Relaxed structures: Fm-3m LiF(100) on I4/mmm Bi2O2Se(112)

10 cells of LiF(100) on 2 of Bi2O2Se(112), with [011] along [1-10]; the film is strained by −2.1% and −4.4% in the plane and +2.5% along its normal. The learned potential PET-MAD placed the film on the substrate, for up to three pairs of terminations. DFT then relaxed up to 6 Å on each side of the interface, with the rest of the substrate held and the rest of the film rigid, and the same atoms of each slab alone.

The interface (36 Bi, 90 F, 90 Li, 36 O and 18 Se atoms), relaxed in r2SCAN+rVV10:
270
Lattice="5.4935 0 0 0 13.4016 0 0 0 53.76" pbc="T T F"
Bi 2.745 0.804 7.146
Bi 2.745 7.505 7.146
Se 5.486 2.231 7.507
O 1.435 5.794 7.484
O 4.054 5.794 7.483
Se 5.486 8.931 7.507
O 1.435 12.495 7.484
O 4.054 12.495 7.483
Bi 2.744 4.15 8.118
Bi 2.744 10.851 8.118
Bi 5.492 6.309 9.07
Bi 5.492 13.009 9.07
Se 2.746 1.183 9.871
O 1.396 4.517 9.889
O 4.093 4.517 9.887
Se 2.746 7.884 9.871
O 1.396 11.218 9.889
O 4.093 11.218 9.887
Bi 0.001 2.854 10.573
Bi 0.001 9.555 10.573
Bi 2.747 5.119 11.668
Bi 2.747 11.819 11.668
Se 0 0.055 12.404
O 1.373 3.405 12.404
O 4.12 3.405 12.404
Se 0 6.756 12.404
O 1.373 10.106 12.404
O 4.12 10.106 12.404
Bi 2.747 1.692 13.139
Bi 2.747 8.393 13.139
Bi 0 3.993 14.173
Bi 0 10.693 14.173
O 1.373 2.279 14.909
O 4.12 2.279 14.909
Se 2.747 5.63 14.909
O 1.373 8.98 14.909
O 4.12 8.98 14.909
Se 2.747 12.33 14.909
Bi 0 0.566 15.645
Bi 0 7.267 15.645
Bi 2.747 2.867 16.679
Bi 2.747 9.568 16.679
O 1.373 1.153 17.414
O 4.12 1.153 17.414
Se 0 4.504 17.414
O 1.373 7.854 17.414
O 4.12 7.854 17.414
Se 0 11.204 17.414
Bi 2.747 6.141 18.15
Bi 2.747 12.842 18.15
Bi 0 1.741 19.184
Bi 0 8.441 19.184
O 1.373 0.027 19.92
O 4.12 0.027 19.92
Se 2.747 3.378 19.92
O 1.373 6.728 19.92
O 4.12 6.728 19.92
Se 2.747 10.079 19.92
Bi 0 5.015 20.655
Bi 0 11.716 20.655
Bi 2.747 0.615 21.689
Bi 2.747 7.316 21.689
Se 0 2.252 22.425
O 1.373 5.602 22.425
O 4.12 5.602 22.425
Se 0 8.953 22.425
O 1.373 12.303 22.425
O 4.12 12.303 22.425
Bi 2.747 3.928 23.125
Bi 2.748 10.642 23.129
Bi 0 6.175 24.261
Bi 0.001 12.882 24.297
Se 2.746 1.119 24.948
O 1.401 4.488 24.944
O 4.092 4.49 24.944
Se 2.749 7.804 24.861
O 1.402 11.199 24.97
O 4.092 11.2 24.969
Bi 0 9.445 25.744
Bi 5.489 2.767 25.768
Bi 2.743 4.885 26.706
Bi 2.747 11.542 26.745
Se 0.001 0.049 27.334
Se 0.004 6.728 27.299
O 1.42 3.258 27.398
O 4.064 3.257 27.394
O 1.426 9.884 27.377
O 4.067 9.885 27.375
Bi 2.747 8.15 27.582
Bi 2.74 1.532 27.674
Li 1.308 4.033 30.136
F 2.713 5.403 30.065
F 2.714 2.677 30.202
Li 4.116 4.034 30.16
F 2.708 8.116 30.242
F 2.713 0.054 30.311
Li 1.285 6.716 30.308
Li 4.132 6.714 30.326
Li 1.294 9.489 30.326
Li 4.129 9.491 30.339
F 2.713 10.795 30.273
F 5.46 2.692 30.365
F 5.458 5.367 30.354
F 5.454 8.109 30.356
F 5.459 10.801 30.391
Li 1.315 12.121 30.368
Li 4.109 12.121 30.379
F 5.458 0.045 30.519
Li 1.288 1.362 30.498
Li 4.137 1.363 30.506
Li 2.709 5.391 32.347
Li 5.46 5.382 32.311
F 1.352 6.737 32.326
F 4.069 6.736 32.327
Li 5.458 8.085 32.331
Li 2.711 0.036 32.438
Li 5.459 0.031 32.439
F 1.354 1.397 32.418
F 4.07 1.397 32.42
Li 2.711 2.75 32.417
Li 5.46 2.759 32.359
F 1.357 4.065 32.357
F 4.066 4.065 32.353
Li 2.709 8.088 32.365
F 1.346 9.427 32.367
F 4.076 9.427 32.368
Li 2.71 10.765 32.367
Li 5.459 10.77 32.375
F 1.354 12.104 32.417
F 4.07 12.104 32.417
F 2.712 0.048 34.436
F 5.459 0.046 34.43
Li 1.337 1.394 34.435
Li 4.086 1.394 34.434
F 2.712 2.735 34.428
F 5.459 2.735 34.417
Li 1.336 4.075 34.413
Li 4.086 4.075 34.412
F 2.712 5.409 34.405
F 5.458 5.409 34.397
Li 1.336 6.743 34.399
Li 4.086 6.743 34.397
F 2.711 8.08 34.401
F 5.458 8.08 34.395
Li 1.337 9.422 34.407
Li 4.084 9.422 34.408
F 2.712 10.759 34.428
F 5.458 10.761 34.419
Li 1.341 12.097 34.43
Li 4.082 12.097 34.43
Li 2.712 0.046 36.452
Li 5.458 0.046 36.452
F 1.338 1.386 36.452
F 4.085 1.386 36.452
Li 2.712 2.726 36.452
Li 5.458 2.726 36.452
F 1.338 4.067 36.452
F 4.085 4.067 36.452
Li 2.712 5.407 36.452
Li 5.458 5.407 36.452
F 1.338 6.747 36.452
F 4.085 6.747 36.452
Li 2.712 8.087 36.452
Li 5.458 8.087 36.452
F 1.338 9.427 36.452
F 4.085 9.427 36.452
Li 2.712 10.767 36.452
Li 5.458 10.767 36.452
F 1.338 12.107 36.452
F 4.085 12.107 36.452
F 2.712 0.046 38.486
F 5.458 0.046 38.486
Li 1.338 1.386 38.486
Li 4.085 1.386 38.486
F 2.712 2.726 38.486
F 5.458 2.726 38.486
Li 1.338 4.067 38.486
Li 4.085 4.067 38.486
F 2.712 5.407 38.486
F 5.458 5.407 38.486
Li 1.338 6.747 38.486
Li 4.085 6.747 38.486
F 2.712 8.087 38.486
F 5.458 8.087 38.486
Li 1.338 9.427 38.486
Li 4.085 9.427 38.486
F 2.712 10.767 38.486
F 5.458 10.767 38.486
Li 1.338 12.107 38.486
Li 4.085 12.107 38.486
Li 2.712 0.046 40.519
Li 5.458 0.046 40.519
F 1.338 1.386 40.519
F 4.085 1.386 40.519
Li 2.712 2.726 40.519
Li 5.458 2.726 40.519
F 1.338 4.067 40.519
F 4.085 4.067 40.519
Li 2.712 5.407 40.519
Li 5.458 5.407 40.519
F 1.338 6.747 40.519
F 4.085 6.747 40.519
Li 2.712 8.087 40.519
Li 5.458 8.087 40.519
F 1.338 9.427 40.519
F 4.085 9.427 40.519
Li 2.712 10.767 40.519
Li 5.458 10.767 40.519
F 1.338 12.107 40.519
F 4.085 12.107 40.519
F 2.712 0.046 42.553
F 5.458 0.046 42.553
Li 1.338 1.386 42.553
Li 4.085 1.386 42.553
F 2.712 2.726 42.553
F 5.458 2.726 42.553
Li 1.338 4.067 42.553
Li 4.085 4.067 42.553
F 2.712 5.407 42.553
F 5.458 5.407 42.553
Li 1.338 6.747 42.553
Li 4.085 6.747 42.553
F 2.712 8.087 42.553
F 5.458 8.087 42.553
Li 1.338 9.427 42.553
Li 4.085 9.427 42.553
F 2.712 10.767 42.553
F 5.458 10.767 42.553
Li 1.338 12.107 42.553
Li 4.085 12.107 42.553
Li 2.714 0.046 44.599
Li 5.461 0.046 44.599
F 1.341 1.386 44.594
F 4.088 1.386 44.594
Li 2.714 2.727 44.599
Li 5.461 2.727 44.599
F 1.341 4.066 44.594
F 4.088 4.066 44.594
Li 2.714 5.407 44.599
Li 5.461 5.407 44.599
F 1.341 6.747 44.594
F 4.088 6.747 44.594
Li 2.714 8.087 44.599
Li 5.461 8.087 44.599
F 1.341 9.427 44.594
F 4.088 9.427 44.594
Li 2.714 10.767 44.599
Li 5.461 10.767 44.599
F 1.341 12.107 44.594
F 4.088 12.107 44.594
Li 1.341 1.383 46.58
Li 4.087 1.383 46.58
Li 1.341 4.064 46.58
Li 4.087 4.064 46.58
Li 1.341 6.744 46.58
Li 4.087 6.744 46.58
Li 1.341 9.424 46.58
Li 4.087 9.424 46.58
Li 1.341 12.105 46.58
Li 4.087 12.105 46.58
F 2.716 0.046 46.662
F 5.463 0.046 46.662
F 2.716 2.726 46.662
F 5.463 2.726 46.662
F 2.716 5.407 46.662
F 5.463 5.407 46.662
F 2.716 8.087 46.662
F 5.463 8.087 46.662
F 2.716 10.767 46.662
F 5.463 10.767 46.662

The strained slab of Fm-3m LiF(100) alone (90 F and 90 Li atoms), relaxed in r2SCAN+rVV10:
180
Lattice="5.4935 0 0 0 13.4016 0 0 0 30.24" pbc="T T F"
F 2.714 0.046 6.96
F 5.461 0.046 6.959
Li 1.34 1.385 7.018
Li 4.088 1.386 7.018
F 2.714 2.726 6.96
F 5.461 2.726 6.96
Li 1.341 4.066 7.017
Li 4.087 4.066 7.018
F 2.714 5.406 6.959
F 5.461 5.407 6.96
Li 1.341 6.746 7.018
Li 4.087 6.747 7.017
F 2.714 8.087 6.959
F 5.461 8.087 6.96
Li 1.341 9.427 7.018
Li 4.087 9.427 7.018
F 2.714 10.767 6.96
F 5.461 10.767 6.961
Li 1.341 12.107 7.018
Li 4.088 12.107 7.019
Li 2.714 0.046 9.003
Li 5.46 0.046 9.008
F 1.34 1.387 9.016
F 4.087 1.387 9.016
Li 2.714 2.727 9.004
Li 5.46 2.727 9.005
F 1.34 4.067 9.016
F 4.087 4.067 9.016
Li 2.713 5.407 9.005
Li 5.46 5.407 9.005
F 1.34 6.747 9.016
F 4.087 6.747 9.016
Li 2.714 8.087 9.006
Li 5.46 8.087 9.004
F 1.34 9.428 9.016
F 4.087 9.428 9.016
Li 2.714 10.768 9.008
Li 5.46 10.768 9.002
F 1.34 12.108 9.016
F 4.087 12.108 9.016
F 2.713 0.047 11.052
F 5.46 0.048 11.051
Li 1.339 1.387 11.05
Li 4.085 1.388 11.053
F 2.713 2.728 11.051
F 5.46 2.728 11.051
Li 1.339 4.068 11.052
Li 4.086 4.068 11.052
F 2.713 5.408 11.051
F 5.46 5.408 11.052
Li 1.339 6.748 11.052
Li 4.086 6.748 11.051
F 2.713 8.088 11.051
F 5.46 8.088 11.052
Li 1.339 9.428 11.051
Li 4.086 9.428 11.052
F 2.713 10.768 11.051
F 5.46 10.769 11.052
Li 1.339 12.108 11.053
Li 4.086 12.108 11.052
Li 2.712 0.049 13.087
Li 5.459 0.049 13.087
F 1.339 1.389 13.087
F 4.086 1.389 13.087
Li 2.712 2.729 13.087
Li 5.459 2.729 13.087
F 1.339 4.069 13.087
F 4.086 4.069 13.087
Li 2.712 5.409 13.087
Li 5.459 5.409 13.087
F 1.339 6.749 13.087
F 4.086 6.749 13.087
Li 2.712 8.089 13.087
Li 5.459 8.089 13.087
F 1.339 9.43 13.087
F 4.086 9.43 13.087
Li 2.712 10.77 13.087
Li 5.459 10.77 13.087
F 1.339 12.11 13.087
F 4.086 12.11 13.087
F 2.712 0.049 15.121
F 5.459 0.049 15.121
Li 1.339 1.389 15.121
Li 4.086 1.389 15.121
F 2.712 2.729 15.121
F 5.459 2.729 15.121
Li 1.339 4.069 15.121
Li 4.086 4.069 15.121
F 2.712 5.409 15.121
F 5.459 5.409 15.121
Li 1.339 6.749 15.121
Li 4.086 6.749 15.121
F 2.712 8.089 15.121
F 5.459 8.089 15.121
Li 1.339 9.43 15.121
Li 4.086 9.43 15.121
F 2.712 10.77 15.121
F 5.459 10.77 15.121
Li 1.339 12.11 15.121
Li 4.086 12.11 15.121
Li 2.712 0.049 17.154
Li 5.459 0.049 17.154
F 1.339 1.389 17.154
F 4.086 1.389 17.154
Li 2.712 2.729 17.154
Li 5.459 2.729 17.154
F 1.339 4.069 17.154
F 4.086 4.069 17.154
Li 2.712 5.409 17.154
Li 5.459 5.409 17.154
F 1.339 6.749 17.154
F 4.086 6.749 17.154
Li 2.712 8.089 17.154
Li 5.459 8.089 17.154
F 1.339 9.43 17.154
F 4.086 9.43 17.154
Li 2.712 10.77 17.154
Li 5.459 10.77 17.154
F 1.339 12.11 17.154
F 4.086 12.11 17.154
F 2.712 0.049 19.188
F 5.459 0.049 19.188
Li 1.339 1.389 19.188
Li 4.086 1.389 19.188
F 2.712 2.729 19.188
F 5.459 2.729 19.188
Li 1.339 4.069 19.188
Li 4.086 4.069 19.188
F 2.712 5.409 19.188
F 5.459 5.409 19.188
Li 1.339 6.749 19.188
Li 4.086 6.749 19.188
F 2.712 8.089 19.188
F 5.459 8.089 19.188
Li 1.339 9.43 19.188
Li 4.086 9.43 19.188
F 2.712 10.77 19.188
F 5.459 10.77 19.188
Li 1.339 12.11 19.188
Li 4.086 12.11 19.188
Li 2.715 0.049 21.233
Li 5.462 0.049 21.233
F 1.341 1.388 21.229
F 4.088 1.388 21.229
Li 2.715 2.729 21.233
Li 5.462 2.729 21.233
F 1.341 4.069 21.229
F 4.088 4.069 21.229
Li 2.715 5.409 21.233
Li 5.462 5.409 21.233
F 1.341 6.749 21.229
F 4.088 6.749 21.229
Li 2.715 8.089 21.233
Li 5.462 8.089 21.233
F 1.341 9.43 21.229
F 4.088 9.43 21.229
Li 2.715 10.77 21.233
Li 5.462 10.77 21.233
F 1.341 12.11 21.229
F 4.088 12.11 21.229
Li 1.341 1.386 23.215
Li 4.088 1.386 23.215
Li 1.341 4.066 23.215
Li 4.088 4.066 23.215
Li 1.341 6.746 23.215
Li 4.088 6.746 23.215
Li 1.341 9.427 23.215
Li 4.088 9.427 23.215
Li 1.341 12.107 23.215
Li 4.088 12.107 23.215
F 2.717 0.048 23.297
F 5.463 0.048 23.297
F 2.717 2.729 23.297
F 5.463 2.729 23.297
F 2.717 5.409 23.297
F 5.463 5.409 23.297
F 2.717 8.089 23.297
F 5.463 8.089 23.297
F 2.717 10.77 23.297
F 5.463 10.77 23.297
